Relaxed structures: Y3Ag on amorphous SiO2

The learned potential PET-MAD made the oxide and the electrode by melting and quenching. DFT then relaxed the atoms toward forces of 0.1 eV/Å.

A periodic stack of oxide and electrode (Ag11O68Si34Y31), relaxed in r2SCAN:
144
Lattice="10.5 0 0 0 10.5 0 0 0 25.3602" pbc="T T T"
O 3.962 2.134 0.013
O 3.708 7.768 0.122
O 1.565 3.234 0.169
Si 2.116 7.415 0.197
O 1.722 5.843 0.394
O 6.304 7.994 0.42
O 8.72 9.13 0.386
O 8.323 3.285 0.508
Si 4.878 8.78 0.593
Si 2.77 2.572 0.985
O 6.342 1.586 1.085
Si 7.688 8.229 1.231
O 1.53 8.355 1.38
Si 7.678 2.306 1.653
O 8.463 6.848 1.704
O 2.182 1.315 1.812
O 3.322 3.612 2.102
O 8.68 1.136 2.194
O 4.684 9.155 2.162
O 7.214 8.813 2.682
Si 1.234 8.793 2.905
O 10.246 9.486 2.868
O 7.221 3.19 2.96
Si 8.521 6.524 3.275
Si 9.521 0.376 3.364
Si 1.828 1.059 3.365
Si 5.755 9.169 3.373
O 2.166 9.979 3.57
O 0.283 1.355 3.72
Si 3.368 3.595 3.704
O 1.554 7.423 3.743
O 9.426 5.25 3.869
O 7.039 6.283 3.935
O 6.041 0.056 4.109
O 4.883 3.43 4.179
O 2.625 4.938 4.215
O 2.628 2.202 4.282
O 9.303 7.544 4.347
Si 6.455 3.141 4.38
O 5.122 8.16 4.462
O 8.698 0.15 4.751
Si 2.097 6.348 4.82
Si 9.729 6.204 5.211
O 6.89 1.919 5.334
Si 7.083 0.216 5.457
O 6.847 4.252 5.519
Si 6.982 5.851 5.503
O 0.746 6.02 5.761
O 3.221 6.961 5.771
Si 4.671 7.694 5.937
O 8.456 6.053 6.268
O 5.804 6.551 6.335
Y 2.312 2.082 6.845
O 4.537 8.759 7.11
Y 9.788 10.386 7.093
Y 7.133 2.639 7.555
Y 0.886 5.389 8.217
Y 6.383 9.684 8.223
Ag 9.955 2.828 8.316
Y 2.742 9.136 8.507
Y 7.987 6.088 8.822
Ag 4.593 1.648 8.923
Y 4.008 4.693 9.003
Ag 10.107 8.229 9.036
Y 1.754 1.852 10.025
Y 8.657 0.78 10.292
Y 6.426 3.386 10.887
Y 1.47 7.037 11.13
Y 4.949 0.128 11.444
Y 9.863 4.298 11.362
Ag 0.568 9.935 11.453
Y 5.079 6.929 11.559
Y 8.426 7.961 11.665
Y 3.292 3.952 12.38
Ag 2.811 8.88 12.834
Y 8.773 1.78 13.524
Ag 7.22 9.857 13.597
Y 1.969 1.131 13.742
Y 6.779 4.839 13.787
Ag 9.878 6.047 13.753
Y 10.374 9.084 14.426
Y 5.296 1.741 14.516
Y 2.15 6.492 14.828
Y 4.868 8.67 14.769
Ag 4.025 4.224 15.366
Y 7.735 7.349 15.35
Y 9.983 3.984 15.916
Ag 0.213 1.038 16.116
Ag 6.875 3.549 16.367
Y 7.878 0.15 16.756
Y 2.765 2.396 17.254
Y 2.481 9.272 17.341
Ag 1.839 5.389 17.428
Y 4.867 6.171 17.451
Y 10.11 7.553 17.739
O 2.958 0.548 18.583
O 0.935 8.843 19.026
O 7.597 0.274 19.138
Si 4.452 8.668 19.477
O 4.796 4.611 19.647
Si 8.278 9.168 19.637
O 5.288 7.104 19.7
O 2.988 2.664 19.789
O 5.634 2.165 19.921
O 5.384 10.029 19.864
Si 2.692 1.044 20.088
Si 6.406 0.748 20.169
Si 4.447 3.169 20.36
Si 0.536 9.58 20.407
O 1.232 0.561 20.555
O 9.467 9.848 20.563
Si 5.117 5.846 20.697
O 7.261 8.586 20.862
O 3.637 8.645 20.956
O 3.68 0.739 21.352
O 7.169 1.021 21.625
O 6.384 5.296 21.596
O 3.827 5.944 21.695
O 0.924 8.669 21.706
O 4.18 3.412 21.945
Si 3.926 9.779 22.069
Si 6.766 8.622 22.395
O 5.463 9.614 22.61
Si 3.75 4.738 22.798
Si 7.44 1.614 23.11
O 6.188 7.269 23.064
O 8.286 3.007 23.171
Si 6.356 5.681 23.207
O 8.128 8.854 23.234
Si 1.294 9.036 23.219
O 2.77 9.738 23.234
O 2.287 4.657 23.471
O 5.996 1.786 23.838
O 4.984 5.032 23.838
O 0.062 9.862 23.915
O 8.318 0.703 24.131
O 7.629 5.264 24.12
O 1.431 7.712 24.132
Si 8.981 9.745 24.251
Si 8.637 4.008 24.415
O 10.182 4.561 24.391
Si 1.275 4.621 24.755
Si 5.328 1.284 25.214
O 4.95 10.21 25.204

A periodic stack of oxide and electrode (Ag11O68Si34Y31), relaxed in r2SCAN:
144
Lattice="10.5 0 0 0 10.5 0 0 0 26.601" pbc="T T T"
O 1.456 6.125 0.221
O 2.876 3.92 0.513
O 5.734 9.132 0.65
Si 7.169 8.406 0.705
Si 4.585 10.183 1.07
O 8.335 9.42 1.191
O 0.018 8.078 1.257
Si 0.838 6.721 1.589
O 7.073 7.196 1.823
O 3.439 9.315 1.821
O 5.316 0.847 1.909
Si 2.791 3.258 2.003
Si 9.697 9.234 2.046
O 1.995 1.817 2.061
O 10.424 0.168 2.212
O 10.404 5.567 2.284
O 4.24 3.055 2.645
O 1.993 7.208 2.633
O 4.593 7.083 2.719
Si 0.666 1.419 2.929
Si 3.317 8.084 2.851
O 10.305 2.82 2.973
O 1.986 4.253 2.997
Si 6.104 7.496 3.078
Si 5.14 1.825 3.189
Si 0.389 4.333 3.247
O 6.234 9.134 3.448
O 9.412 8.631 3.536
O 6.489 2.476 3.763
O 4.333 0.898 4.294
O 3.354 8.793 4.308
O 1.033 0.944 4.462
O 6.498 7.139 4.654
O 0.086 4.74 4.773
O 8.008 4.435 5.011
Si 6.538 8.761 5.024
Si 9.423 8.501 5.135
Si 3.974 10.057 5.105
Si 6.979 3.108 5.227
Si 9.283 5.216 5.617
O 9.439 6.928 5.606
O 7.984 9.177 5.644
O 0.204 9.287 5.783
Si 1.137 0.178 5.901
O 5.364 9.522 5.879
O 7.719 1.891 5.966
O 5.691 3.66 6
O 2.773 10.371 6.175
O 0.768 0.988 7.231
O 9.558 4.951 7.193
Y 7.194 0.592 7.541
Y 4.752 3.56 7.851
Y 0.098 6.94 7.96
Y 0.673 3.127 8.265
Ag 2.631 5.642 8.571
Y 3.345 0.261 8.677
Y 8.096 4.735 9.007
Y 10.418 10.402 9.227
Y 5.33 6.906 9.272
Si 8.756 2.101 9.364
Ag 5.61 9.648 10.285
Y 6.303 1.972 10.674
Ag 0.106 5.494 10.652
Y 2.197 7.906 10.684
Y 8.477 7.917 10.84
Ag 1.825 1.69 10.866
Y 3.194 4.341 11.115
Y 9.512 2.889 12.039
Y 6.754 5.067 12.136
Y 3.937 0.57 12.54
Y 5.36 7.9 12.65
Y 0.549 10.144 12.816
Y 0.232 6.232 13.645
Ag 2.736 8.367 13.583
Y 7.75 10.243 13.64
Y 1.758 2.911 14.077
Y 6.469 2.881 14.731
Y 4.055 5.417 14.872
Ag 9.279 3.979 15.068
Y 7.474 6.644 15.173
Ag 2.119 0.195 15.358
Ag 9.849 8.591 15.5
Y 5.107 9.681 15.695
Ag 3.907 2.378 16.167
Y 9.919 1.174 16.307
Y 2.087 7.779 16.275
Y 1.145 4.368 17.064
Ag 7.691 9.421 17.056
Ag 7.061 4.676 17.478
Y 6.473 1.554 18.023
Y 3.25 0.132 18.084
Y 9.411 7.011 18.191
Y 5.218 7.095 18.167
O 10.484 5.041 18.836
Si 0.718 1.712 19.166
O 2.517 1.859 19.44
O 0.647 0.148 19.851
O 4.974 1.295 20.01
Si 7.534 5.101 19.975
O 4.512 6.51 20.075
Si 10.213 4.251 20.246
O 0.115 7.952 20.315
Si 3.663 2.397 20.433
O 0.487 2.848 20.383
O 3.977 3.941 20.43
O 8.636 3.953 20.446
O 8.514 6.527 20.506
Si 0.324 9.505 20.918
Si 4.778 5.273 21.03
O 6.365 4.933 21.131
Si 9.922 6.782 21.324
O 0.191 5.364 21.388
Si 4.819 0.6 21.551
O 4.159 9.62 21.617
O 9.409 9.77 21.706
O 3.659 1.715 21.929
O 1.54 9.435 21.99
O 6.185 0.703 22.391
O 4.263 5.433 22.571
Si 2.966 9.184 22.688
O 9.895 7.484 22.797
Si 9.08 8.886 23.041
O 3.036 7.655 23.185
O 7.561 8.345 23.21
O 10.38 1.977 23.589
Si 3.958 6.45 23.773
Si 6.301 0.754 24.028
O 3.192 10.134 23.967
O 5.339 7.178 24.29
O 9.496 9.89 24.266
O 7.771 1.331 24.429
Si 9.379 1.011 24.516
O 4.991 1.578 24.531
Si 6.549 8.23 24.474
O 6.048 9.769 24.626
Si 3.569 0.86 24.947
O 2.308 1.855 24.924
Si 0.794 2.41 24.922
O 3.204 5.608 24.965
O 1.006 3.99 25.272
O 7.399 7.832 25.811
O 10.206 1.535 25.866
Si 2.16 4.906 26.011
O 3.792 0.312 26.433

A periodic stack of oxide and electrode (Ag11O68Si34Y31), relaxed in r2SCAN:
144
Lattice="10.5 0 0 0 10.5 0 0 0 26.2458" pbc="T T T"
O 0.511 2.19 0.163
Si 1.38 9.667 0.191
O 1.131 5.688 0.519
Si 0.053 6.918 0.504
O 0.901 8.256 0.769
O 5.573 8.524 0.905
O 3.629 4.75 1.018
Si 3.888 3.133 1.127
O 1.601 0.174 1.43
Si 1.21 1.738 1.578
O 9.358 6.897 1.581
O 5.276 2.688 1.838
O 2.569 2.551 1.878
O 6.462 0.224 2.113
Si 6.014 9.16 2.333
O 0.128 1.934 2.764
O 7.315 8.255 2.795
Si 6 1.613 2.852
Si 8.563 7.234 2.946
O 4.699 9.193 3.3
O 8.085 5.759 3.475
O 7.279 2.21 3.655
O 4.875 1.23 3.938
O 9.637 7.79 4.04
O 10.128 4.087 4.176
Si 0.044 2.501 4.272
Si 8.81 4.907 4.636
Si 4.617 10.247 4.592
O 1.471 2.208 4.952
O 3.408 5.083 4.951
O 3.146 0.083 5.283
O 9.383 1.865 5.262
Si 7.667 2.22 5.302
O 7.792 3.947 5.441
O 1.096 6.51 5.363
Si 10.165 7.282 5.501
O 5.851 9.746 5.472
O 9.129 6.001 5.841
Si 2.572 6.172 5.905
Si 2.478 1.405 5.98
Si 3.869 4.174 6.238
O 3.64 2.564 6.275
O 3.387 7.44 6.346
O 10.075 8.426 6.586
O 5.37 4.34 6.772
Y 7.154 9.65 7.122
O 2.713 4.986 7.194
O 1.567 1.197 7.309
Y 7.307 5.325 7.423
Y 10.003 1.959 7.873
Y 5.803 2.336 7.896
Si 4.693 10.382 8.193
Y 4.169 7.716 8.296
Y 0.043 8.51 8.68
Y 2.48 0.774 9.434
Ag 7.537 7.689 9.357
Y 2.492 4.691 9.555
Ag 8.708 0.103 9.738
Y 9.676 5.665 10.308
Y 7.868 2.886 10.614
Y 5.945 10.208 10.587
Ag 0.413 2.835 10.725
Y 5.802 5.744 10.829
Ag 4.763 2.807 10.851
Y 2.225 7.618 11.352
Y 0.246 10.485 11.959
Ag 3.57 10.045 12.315
Ag 3.367 5.095 12.539
Y 8.047 8.255 12.461
Ag 8.014 5.241 12.828
Y 2.568 2.304 12.986
Y 0.437 5.213 13.483
Ag 0.145 8.062 13.601
Y 9.279 2.453 14.001
Y 5.784 3.822 13.979
Y 4.887 7.359 14.037
Y 6.142 0.317 14.215
Y 2.429 9.528 14.972
Y 7.893 6.28 15.576
Ag 4.118 2.123 15.707
Y 2.835 4.851 15.723
Y 9.298 9.761 15.85
Ag 0.802 7.021 16.092
Ag 6.385 8.84 16.307
Y 1.263 1.716 16.379
Y 7.644 2.152 16.647
Y 10.236 4.5 17.364
Y 3.829 7.487 17.431
Y 5.521 4.301 17.65
Y 4.917 0.439 17.795
O 6.137 2.374 18.771
Si 9.282 1.162 18.861
O 10.034 2.79 19.178
O 10.427 0.083 19.452
O 0.089 7.801 19.753
O 0.535 5.063 19.865
O 8.169 1.274 20.141
O 5.595 0.33 20.155
Si 6.615 1.68 20.153
Si 10.486 9.302 20.435
Si 10.383 3.646 20.506
Si 0.676 6.547 20.605
O 2.215 6.965 20.989
O 9.088 9.299 21.221
O 3.935 9.018 21.256
O 9.143 4.16 21.445
O 1.293 9.377 21.432
O 6.298 2.473 21.537
O 0.859 2.809 21.495
Si 5.203 9.976 21.525
Si 2.531 8.374 21.781
O 6.516 9.123 21.912
O 10.337 6.401 21.995
Si 8.051 9.329 22.422
O 4.845 0.618 22.631
Si 9.597 5.129 22.694
Si 5.558 2.071 22.928
Si 0.79 2.831 23.129
O 8.125 0.226 23.22
O 4.568 3.273 23.341
O 2.65 8.068 23.363
O 8.455 8.17 23.435
O 0.213 4.3 23.535
O 8.38 5.599 23.64
O 2.22 2.445 23.731
O 10.315 1.749 23.796
O 6.481 1.882 24.239
Si 3.396 3.26 24.457
Si 8.43 6.989 24.501
Si 7.504 0.705 24.641
O 4.946 8.419 24.572
O 2.788 4.708 24.812
Si 3.364 8.24 24.808
Si 10.186 1.28 25.337
O 9.826 6.955 25.307
O 6.875 9.927 25.377
O 7.153 7.247 25.46
O 0.22 10.259 25.47
O 8.605 1.322 25.644
O 2.734 9.52 25.567
Si 6.15 8.519 25.651
O 3.892 2.565 25.835
O 3.187 6.996 25.812
Si 2.663 5.536 26.206

A periodic stack of oxide and electrode (Ag11O68Si34Y31), relaxed in r2SCAN:
144
Lattice="10.5 0 0 0 10.5 0 0 0 26.1372" pbc="T T T"
Si 7.54 3.929 0.24
O 6.218 4.849 0.181
O 3.718 8.643 0.5
O 0.196 2.831 0.708
Si 4.732 5.207 0.708
O 7.145 2.518 0.936
O 2.668 2.039 1.096
O 8.746 4.601 1.096
O 8.479 8.892 1.359
O 0.822 5.258 1.493
Si 10.199 4.089 1.589
O 4.761 6.513 1.65
O 4.199 4.027 1.656
Si 3.805 7.781 1.895
O 5.018 1.619 2.246
Si 3.71 2.594 2.17
O 2.293 7.346 2.27
Si 6.517 2.221 2.378
Si 1.02 6.44 2.59
O 10.159 7.293 2.601
Si 9.184 8.556 2.786
O 7.523 1.213 3.183
O 10.081 3.737 3.188
O 4.442 8.562 3.153
O 6.434 3.594 3.275
O 10.054 9.823 3.266
O 3.026 2.758 3.624
O 1.166 5.685 4.037
O 8.146 8.25 4.002
O 1.35 0.882 4.154
Si 0.269 4.424 4.496
Si 0.131 10.455 4.636
Si 7.894 1.272 4.748
Si 2.18 2.091 4.834
Si 4.544 8.608 4.765
Si 6.212 3.497 4.886
O 5.222 2.232 5.138
O 9.436 1.032 5.155
O 4.44 10.174 5.157
O 1.085 3.254 5.301
O 7.678 2.798 5.375
O 5.948 8.004 5.386
O 3.345 7.821 5.492
Si 7.593 7.942 5.494
O 6.889 0.318 5.568
O 5.69 4.752 5.645
O 9.707 4.783 5.652
O 0.428 9.49 5.849
Si 5.33 0.807 5.856
O 7.862 6.427 6.043
O 2.875 1.613 6.173
O 8.115 8.833 6.75
Y 9.51 2.862 6.918
Si 9.205 5.769 7.087
Si 3.111 7.853 7.178
Y 6.016 5.879 7.364
O 5.249 0.814 7.486
Y 10.254 8.61 7.676
Y 2.934 0.655 8.049
Y 6.647 9.521 8.345
Y 1.738 5.357 8.463
Y 6.047 2.376 9.13
Ag 0.563 2.675 9.446
Y 8.716 4.574 9.726
Y 3.36 8.167 9.807
Ag 3.241 3.06 9.888
Y 8.976 0.757 10.562
Ag 0.651 8.952 10.639
Y 4.952 5.282 10.685
Y 8.481 7.657 11.277
Y 1.968 1.064 11.715
Ag 5.71 7.898 11.726
Y 5.534 0.341 11.798
Y 1.35 6.105 11.986
Ag 0.069 3.332 12.474
Ag 4.419 3.13 12.551
Y 7.662 2.968 12.862
Y 3.599 8.517 13.554
Y 0.023 9.162 13.636
Y 5.92 5.805 14.034
Ag 2.411 0.446 14.651
Y 2.394 4.014 14.692
Y 9.543 5.7 14.73
Y 7.03 9.525 14.684
Y 5.169 2.083 15.194
Y 10.184 1.662 15.382
Ag 7.748 3.59 15.857
Ag 4.601 7.154 16.174
Y 1.768 7.381 16.155
Ag 9.299 9.284 16.608
Si 2.412 1.891 16.774
Y 4.199 10.016 17
Y 7.221 6.71 17.388
Y 7.67 1.389 17.843
Ag 10.068 6.907 17.79
Y 0.402 3.852 17.924
Y 4.249 4.102 18.016
O 6.391 5.198 18.608
Y 0.798 10.352 18.575
O 1.915 3.356 19.469
O 7.541 3.135 19.887
O 4.939 3.661 19.992
Si 6.361 4.362 19.997
O 10.112 3.342 20.491
O 0.834 1.031 20.602
Si 1.146 2.663 20.68
O 0.063 9.229 20.71
O 8.843 1.056 20.904
Si 8.693 2.671 20.947
O 8.594 7.19 21.089
O 6.67 5.387 21.229
Si 10.069 0.161 21.633
Si 9.69 8.215 21.723
Si 7.51 6.457 22.088
O 1.724 2.93 22.159
O 8.27 3.148 22.41
O 9.043 9.51 22.445
O 0.023 7.307 22.792
O 6.686 7.666 22.802
O 0.165 0.737 23.08
O 2.423 5.124 23.294
O 8.252 5.645 23.271
Si 1.47 3.822 23.465
Si 8.785 4.15 23.568
O 10.391 4.156 23.605
O 3.229 7.502 24.174
Si 6.316 8.409 24.191
O 4.979 9.399 24.171
Si 0.285 7.606 24.38
O 1.008 9.053 24.375
Si 0.354 0.019 24.538
Si 2.646 6.061 24.583
O 1.951 3.224 24.889
O 8.116 3.609 24.917
O 7.401 9.215 25.021
O 1.148 6.441 25.093
Si 4.238 8.299 25.139
O 5.597 7.351 25.227
O 9.469 7.721 25.317
O 1.385 0.832 25.441
O 9.561 10.379 25.511
O 3.612 5.401 25.689
Si 8.729 9.051 25.893
Si 1.541 2.262 26.119

A periodic stack of oxide and electrode (Ag11O68Si34Y31), relaxed in r2SCAN:
144
Lattice="10.5 0 0 0 10.5 0 0 0 26.0016" pbc="T T T"
O 5.629 4.582 0.221
Si 0.586 6.089 0.261
O 1.11 1.936 0.649
O 7.198 10.048 0.638
Si 0.149 3.261 0.767
O 4.79 8.127 0.928
O 0.772 9.837 0.967
O 0.694 4.725 1.13
O 0.308 7.28 1.312
Si 5.517 5.275 1.655
O 9.417 3.018 1.814
O 6.775 6.376 1.788
O 4.033 5.899 1.875
Si 1 8.575 1.961
Si 3.987 7.502 2.192
O 2.536 8.184 2.226
Si 7.439 10.26 2.226
O 9.003 0.127 2.461
O 6.472 0.953 2.777
O 6.022 4.525 3.04
Si 7.172 5.72 3.246
O 7.116 8.967 3.173
Si 9.321 3.619 3.326
O 8.639 5.08 3.366
O 0.337 8.995 3.379
O 0.727 1.12 3.634
O 4.709 7.705 3.617
Si 10.113 10.423 3.634
O 0.344 3.733 3.857
Si 5.894 0.891 4.301
O 8.527 2.611 4.32
Si 6.026 8.44 4.289
O 6.921 6.763 4.458
O 5.117 9.962 4.486
Si 0.91 2.418 4.622
O 4.913 2.119 4.656
O 2.424 2.759 4.956
O 9.385 0.017 5.073
O 7.112 0.859 5.38
Si 8.777 1.516 5.535
Si 3.724 2.239 5.751
O 10.472 2.158 5.928
O 6.172 8.453 5.982
O 3.479 0.806 6.468
Y 4.08 9.205 6.702
Y 7.018 6.577 6.768
O 3.983 3.251 7.006
O 8.509 1.564 7.145
Y 7.354 10.219 7.422
Y 0.163 7.58 7.981
Y 2.968 4.944 8.055
O 5.35 10.229 8.102
Ag 9.307 5.059 8.237
Y 10.183 2.242 8.315
Y 4.059 1.514 8.617
Ag 1.521 10.269 8.562
Si 5.07 6.664 9.173
Y 6.541 4.205 9.538
Ag 9.421 9.777 9.68
Y 8.047 7.192 9.929
Si 6.593 1.543 9.992
Y 2.647 8.057 10.07
Y 5.609 9.403 10.316
Ag 2.121 3.047 10.4
Ag 8.717 1.616 11.204
Y 10.015 4.543 11.252
Y 1.107 0.518 11.484
Ag 0.173 7.559 11.46
Y 3.253 5.332 11.665
Y 4.597 1.867 12.069
Y 6.031 6.624 12.359
Ag 6.98 3.728 12.463
Y 8.391 9.281 12.697
Y 3.457 8.866 13.559
Y 1.716 3.45 13.95
Y 9.105 1.98 14.128
Y 0.578 6.752 14.341
Ag 0.718 10.024 14.478
Ag 3.187 1.089 14.849
Y 8.139 5.474 14.762
Y 4.986 3.789 14.872
Ag 6.341 8.023 14.906
Y 6.075 0.426 15.073
Ag 3.424 6.229 15.102
Si 10.323 4.079 16.076
Y 8.865 9.252 16.202
Y 0.893 1.484 16.885
Y 1.835 8.251 16.939
Y 5.652 6.393 17.223
Y 7.929 3.082 17.272
Y 2.194 4.581 17.591
Y 9.548 6.068 17.962
O 1.353 6.687 18.587
O 1.704 2.584 18.731
O 8.151 4.417 18.969
O 5.955 5.929 19.256
Si 7.223 5.296 19.974
O 10.438 1.216 20.224
Si 1.46 1.942 20.189
Si 1.67 6.881 20.18
O 8.313 6.51 20.306
O 2.429 0.621 20.404
O 2.603 5.558 20.488
O 2.314 8.37 20.479
O 9.311 8.863 20.537
O 0.298 6.731 21.023
Si 9.793 10.383 21
Si 9.313 7.376 21.239
O 1.775 3.143 21.311
O 6.84 4.456 21.313
Si 2.121 9.798 21.293
O 8.386 0.394 21.595
O 4.283 3.766 21.631
Si 2.789 4.404 21.66
O 0.594 9.924 21.878
O 6.332 2.013 22.192
Si 5.805 3.574 22.184
O 3.009 9.882 22.638
Si 7.634 1.212 22.753
O 8.908 7.168 22.788
O 2.532 5.277 23.034
O 8.753 2.271 23.284
O 5.788 4.079 23.708
O 1.804 7.887 23.701
O 7.337 0.234 24.015
Si 2.291 9.437 24.031
Si 2.619 6.507 24.11
Si 8.679 6.891 24.388
O 4.148 6.945 24.468
O 1.218 0.038 24.559
O 7.505 5.788 24.661
O 5.93 8.765 24.68
Si 8.939 2.41 24.878
Si 6.68 4.419 25.002
O 8.427 8.382 24.992
O 9.979 6.256 25.097
Si 7.278 9.526 25.112
O 10.109 3.449 25.24
O 3.402 9.365 25.19
Si 4.577 8.263 25.341
O 7.567 3.107 25.407
O 9.482 0.991 25.546
O 2.017 6.085 25.532
Si 0.531 0.562 25.948

A periodic stack of oxide and electrode (Ag11O68Si34Y31), relaxed in r2SCAN:
144
Lattice="10.5 0 0 0 10.5 0 0 0 24.6255" pbc="T T T"
O 8.682 2.775 0.241
Si 6.203 4.764 0.197
Si 3.399 5.897 0.337
O 5.022 9.52 0.473
O 2.558 4.52 0.576
O 4.941 5.626 0.62
O 7.553 10.053 0.552
Si 10.36 7.078 0.8
O 8.737 7.228 0.849
Si 3.692 10.45 0.763
O 0.192 5.493 0.899
O 0.577 2.845 1.206
O 2.504 9.505 1.272
Si 1.195 4.343 1.444
O 7.292 4.991 1.364
O 2.919 6.929 1.454
Si 9.543 2.438 1.564
O 3.911 1.083 1.898
Si 7.879 6.377 1.927
Si 7.856 0.135 2.041
O 9.325 0.868 1.988
O 0.602 7.906 1.986
Si 2.201 8.186 2.147
O 6.836 1.348 2.377
O 6.658 7.231 2.549
O 9.018 3.432 2.731
O 5.114 3.172 3.047
O 1.388 4.47 3.048
O 8.971 6.143 3.085
Si 3.971 1.968 3.239
O 7.633 9.538 3.226
O 2.779 8.365 3.628
Si 6.299 2.174 3.654
O 2.513 2.254 3.825
Si 6.8 8.243 3.803
Si 1.496 3.471 4.343
O 5.059 1.256 4.37
Si 8.96 3.421 4.351
O 5.342 8.512 4.406
O 7.538 2.605 4.599
O 10.465 2.897 4.731
Si 8.989 6.404 4.67
Si 3.77 8.411 4.93
O 7.776 7.524 4.956
O 8.663 4.836 5.189
O 10.407 6.913 5.167
O 2.135 4.157 5.593
O 3.468 9.761 5.782
O 3.404 7.226 5.961
Y 4.594 0.901 6.716
Si 0.056 6.997 6.912
Y 2.759 5.42 7.133
Y 8.115 8.769 7.51
Ag 7.509 1.748 7.647
Y 2.429 8.777 7.6
Y 8.146 5.013 7.724
Y 0.179 1.297 8.344
Ag 5.477 6.507 8.266
Ag 5.345 9.397 8.828
Y 5.477 3.65 9.643
Y 10.364 6.902 9.61
Ag 9.047 3.202 9.802
Y 3.211 0.754 9.97
Y 7.711 0.462 10.161
Ag 0.602 9.652 10.327
Y 6.915 7.406 10.572
Y 1.524 4.022 10.675
Y 3.373 7.067 10.744
Ag 5.235 9.93 11.729
Y 8.262 4.717 12.122
Y 10.463 1.503 12.245
Ag 5.191 5.12 12.209
Ag 0.49 6.567 12.541
Y 9.176 8.866 12.742
Y 2.325 9.621 13.003
Y 3.674 2.613 13.061
Y 6.927 1.209 13.606
Y 5.74 7.927 13.844
Y 2.836 6.145 14.193
Y 0.257 4.029 14.27
Ag 9.845 0.202 14.979
Y 6.146 4.468 15.003
Y 8.947 6.476 15.187
Ag 3.92 9.584 15.597
Y 1.793 1.497 15.799
Y 1.069 8.526 16.075
Ag 3.513 3.909 16.151
Y 7.523 9.481 16.429
Y 8.65 2.371 16.571
Y 5.109 1.439 16.859
Y 4.532 7.09 17.084
Y 1.223 5.213 17.33
O 7.047 0.806 17.965
O 9.137 1.713 18.916
Si 6.65 8.365 19.029
O 1.573 1.564 19.122
O 5.862 6.832 19.133
Si 7.585 1.297 19.401
O 4.299 2.097 19.435
Si 0.043 1.691 19.731
O 1.144 5.413 19.695
O 6.809 2.685 19.753
Si 2.85 1.818 20.136
O 5.018 4.626 20.107
O 5.635 9.315 20.12
Si 5.341 3.064 20.298
O 7.742 8.271 20.385
O 10.467 3.127 20.52
Si 5.885 5.941 20.496
O 7.573 0.396 20.75
O 10.436 0.436 20.716
Si 1.178 4.131 20.82
O 2.51 3.244 20.863
O 2.796 7.089 20.942
O 7.353 5.407 20.962
Si 1.321 6.491 20.986
Si 6.895 9.436 21.162
O 3.037 0.687 21.258
O 0.267 7.644 21.293
O 5.222 6.814 21.705
O 5.108 2.736 21.872
O 1.161 5.212 22.031
Si 3.791 7.374 22.197
Si 10.356 0.198 22.302
Si 8.049 5.464 22.427
O 3.678 8.955 22.531
O 7.52 2.447 22.589
Si 9.895 7.926 22.647
O 9.356 9.464 22.615
Si 2.841 10.341 22.621
O 9.178 4.311 22.726
O 8.685 6.901 22.659
O 6.64 9.2 22.767
O 1.262 10.105 22.796
O 10.006 1.636 22.965
Si 6.017 2.371 23.151
Si 8.919 2.799 23.275
O 6.836 5.321 23.461
O 3.278 6.528 23.476
O 5.788 0.882 23.614
O 3.247 0.624 23.979
O 0.298 7.659 23.971
Si 6.288 9.97 24.159
O 5.751 3.258 24.475
